Relaxed structures: KGaH2

In KGaH2, every K atom was replaced by Na or Cs. Each began in the structure of KGaH2, and the atoms and the lattice relaxed within its symmetry.

KGaH2 (Cmcm), relaxed in TM (VASP):
{"group": "Cmcm", "cell": {"a": 5.295, "b": 11.571, "c": 4.525}, "sites": [["Ga", "4c", 0, 0.4503, 0.75], ["H", "8g", 0.234, 0.3572, 0.75], ["K", "4c", 0, 0.145, 0.75]]}

NaGaH2 (Cmcm), relaxed in r2SCAN (VASP):
{"group": "Cmcm", "cell": {"a": 4.832, "b": 10.898, "c": 4.331}, "sites": [["Ga", "4c", 0, 0.4449, 0.75], ["H", "8g", 0.2473, 0.1541, 0.25], ["Na", "4c", 0, 0.1562, 0.75]]}

NaGaH2 (Cmcm), relaxed in PBEsol (Quantum ESPRESSO):
{"group": "Cmcm", "cell": {"a": 4.795, "b": 10.858, "c": 4.332}, "sites": [["Ga", "4c", 0, 0.445, 0.75], ["H", "8g", 0.2432, 0.1544, 0.25], ["Na", "4c", 0, 0.155, 0.75]]}

CsGaH2 (Cmcm), relaxed in PBEsol (Quantum ESPRESSO):
{"group": "Cmcm", "cell": {"a": 5.925, "b": 12.427, "c": 4.663}, "sites": [["Cs", "4c", 0, 0.1446, 0.75], ["Ga", "4c", 0, 0.4563, 0.75], ["H", "8g", 0.21, 0.3689, 0.75]]}

CsGaH2 (Cmcm), relaxed in TM (VASP):
{"group": "Cmcm", "cell": {"a": 5.999, "b": 12.216, "c": 4.707}, "sites": [["Cs", "4c", 0, 0.1399, 0.75], ["Ga", "4c", 0, 0.4563, 0.75], ["H", "8g", 0.2085, 0.369, 0.75]]}
